Relaxed surfaces of SnGe3O8 (Immm)

Miller indices refer to the conventional cell with roughly a = 6.0 Å, b = 6.4 Å, c = 6.5 Å. A slab's termination, or an adsorbate's site, needn't be the most stable one. Unless it was free, the lattice is the bulk crystal's, which may come from another functional.

A (001) slab (12 Ge, 32 O and 4 Sn atoms), relaxed in r2SCAN:
48
Lattice="5.9144 0 0 0 6.3218 0 0 0 26.3474" pbc="T T F"
O 0 0 6.997
O 2.957 0 7.117
Ge 1.431 0 8.102
Ge 4.483 0 8.102
O 1.367 1.954 8.196
O 4.547 1.954 8.196
O 1.367 4.368 8.196
O 4.547 4.368 8.196
Sn 2.957 3.161 8.447
Ge 0 3.161 8.569
O 0 0 9.439
O 2.957 0 9.539
O 0 3.161 10.38
O 2.957 3.161 10.424
Ge 2.957 0 11.387
Sn 0 0 11.452
O 1.573 1.271 11.557
O 4.342 1.271 11.557
O 1.573 5.051 11.557
O 4.342 5.051 11.557
Ge 1.502 3.161 11.67
Ge 4.413 3.161 11.67
O 0 3.161 12.802
O 2.957 3.161 12.831
O 0 0 13.516
O 2.957 0 13.546
Ge 1.455 0 14.678
Ge 4.459 0 14.678
O 1.384 1.89 14.79
O 4.53 1.89 14.79
O 1.384 4.432 14.79
O 4.53 4.432 14.79
Sn 2.957 3.161 14.895
Ge 0 3.161 14.96
O 0 0 15.923
O 2.957 0 15.967
O 0 3.161 16.808
O 2.957 3.161 16.908
Ge 2.957 0 17.778
Sn 0 0 17.9
O 1.59 1.207 18.151
O 4.324 1.207 18.151
Ge 1.526 3.161 18.245
Ge 4.388 3.161 18.245
O 1.59 5.115 18.151
O 4.324 5.115 18.151
O 0 3.161 19.231
O 2.957 3.161 19.35

A (010) slab (12 Ge, 32 O and 4 Sn atoms), relaxed in r2SCAN:
48
Lattice="5.9144 0 0 0 6.4235 0 0 0 26.2885" pbc="T T F"
O 1.625 0 7.051
O 4.289 0 7.051
Sn 0 0 8.133
Ge 2.957 0 8.216
O 0 2.074 8.234
O 0 4.35 8.234
O 2.957 2.042 8.348
O 2.957 4.382 8.348
Ge 1.476 3.212 8.574
Ge 4.439 3.212 8.574
O 1.53 0 9.593
O 4.385 0 9.593
O 1.374 3.212 10.369
O 4.541 3.212 10.369
Ge 1.489 0 11.432
Ge 4.425 0 11.432
O 2.957 1.202 11.502
O 2.957 5.221 11.502
O 0 1.23 11.567
O 0 5.194 11.567
Ge 0 3.212 11.671
Sn 2.957 3.212 11.689
O 1.37 3.212 12.9
O 4.545 3.212 12.9
O 1.588 0 13.388
O 4.327 0 13.388
Sn 0 0 14.6
Ge 2.957 0 14.618
O 2.957 1.982 14.721
O 2.957 4.441 14.721
O 0 2.009 14.786
O 0 4.414 14.786
Ge 1.468 3.212 14.857
Ge 4.446 3.212 14.857
O 1.583 0 15.919
O 4.331 0 15.919
O 1.428 3.212 16.696
O 4.487 3.212 16.696
Ge 1.481 0 17.714
Ge 4.433 0 17.714
O 0 1.17 17.94
O 0 5.253 17.94
O 2.957 1.138 18.055
Ge 0 3.212 18.073
O 2.957 5.286 18.055
Sn 2.957 3.212 18.156
O 1.332 3.212 19.237
O 4.582 3.212 19.237

A (011) slab (9 Ge, 24 O and 3 Sn atoms), relaxed in r2SCAN with the first 12 atoms held:
36
Lattice="5.39 0 0 -2.145 4.9448 0 0 0 27.2974" pbc="T T F"
O 4.141 0.82 11.646
O 0.359 3.302 11.663
Ge 2.596 0.046 12.499
Ge 4.236 2.545 12.499
O -1.062 4.234 13.335
O 2.691 1.771 13.352
O 0.004 1.884 13.851
O 1.519 4.191 13.851
Sn 5.27 0.079 14.752
Ge 1.502 2.551 14.752
O 1.486 0.912 15.652
O 3 3.219 15.652
O 4.01 0.906 7.009
O 0.217 3.395 7.083
Ge -1.047 2.426 7.988
Ge 0.602 4.94 7.988
O 2.61 1.824 8.662
O -1.12 4.272 8.845
O -0.107 1.709 9.382
O 1.634 4.363 9.382
Ge 5.348 0.028 10.238
Sn 1.555 2.517 10.238
O 1.442 0.719 11.143
O 3.16 3.336 11.143
O 4.08 0.86 16.194
O 0.301 3.339 16.152
Ge 2.557 0.117 17.01
Ge 4.155 2.553 17.01
O 2.598 1.832 17.823
O -1.186 4.315 17.812
O -0.254 1.852 18.431
O 1.445 4.441 18.431
Ge 5.299 0.06 19.181
Sn 1.489 2.56 19.335
O 1.077 0.876 20.269
O 2.87 3.608 20.269

A (121) slab (15 Ge, 40 O and 5 Sn atoms), relaxed in r2SCAN with the first 21 atoms held:
60
Lattice="5.39 0 0 -0.5827 8.7122 0 0 0 27.017" pbc="T T F"
O 2.504 1.657 11.305
O 0.004 5.807 11.355
Ge 1.502 6.844 11.78
O 3 7.881 12.205
O 1.083 3.319 12.255
Ge 0.991 1.441 12.412
O 0.313 8.236 12.575
O 3.664 3.55 12.719
Sn -0.12 4.728 13.059
O 1.486 5.906 13.398
O 4.836 1.22 13.543
Ge 4.158 8.015 13.705
O 2.15 1.575 13.912
O 4.066 6.137 13.863
Ge 3.647 2.612 14.337
O 5.145 3.649 14.762
O 2.646 7.799 14.812
Ge 2.553 5.921 14.97
O 2.458 4.004 15.132
O -0.164 8.03 15.276
Sn 2.025 0.496 15.616
O 2.463 2.743 6.789
O 1.65 8.206 7.315
Ge 2.386 1.261 7.64
O -0.063 3.367 7.697
Sn 1.657 4.342 7.899
O 3.141 5.548 8.183
O 0.352 5.935 8.542
O 0.901 0.989 8.619
Ge 0.535 7.742 8.695
O 3.744 1.36 8.816
Ge -0.114 2.496 9.258
O 4.292 7.551 9.549
O 1.509 3.403 9.683
Ge 4.152 5.639 9.69
O 4.155 3.771 10.083
O 1.561 7.793 10.171
Sn 3.759 0.266 10.539
O 5.277 1.489 10.883
O 2.696 5.48 10.985
Ge 2.59 3.563 11.18
O 3.648 1.679 15.989
O 0.938 5.706 16.005
Ge 0.888 3.838 16.244
O 0.887 1.947 16.468
O 3.561 6.083 16.557
Ge -0.203 6.962 16.859
O 1.328 8.102 17.308
O 4.769 3.607 17.455
Ge 4.827 1.762 17.601
O 4.171 8.558 17.61
O 2 3.914 17.728
Sn 3.576 5.103 18.495
O -0.143 6.169 18.456
Ge 2.657 8.183 18.466
O 3.23 1.328 18.729
Ge 2.013 2.696 19.054
O 0.513 1.85 19.162
O 2.663 6.77 19.404
O 3.032 3.779 19.975
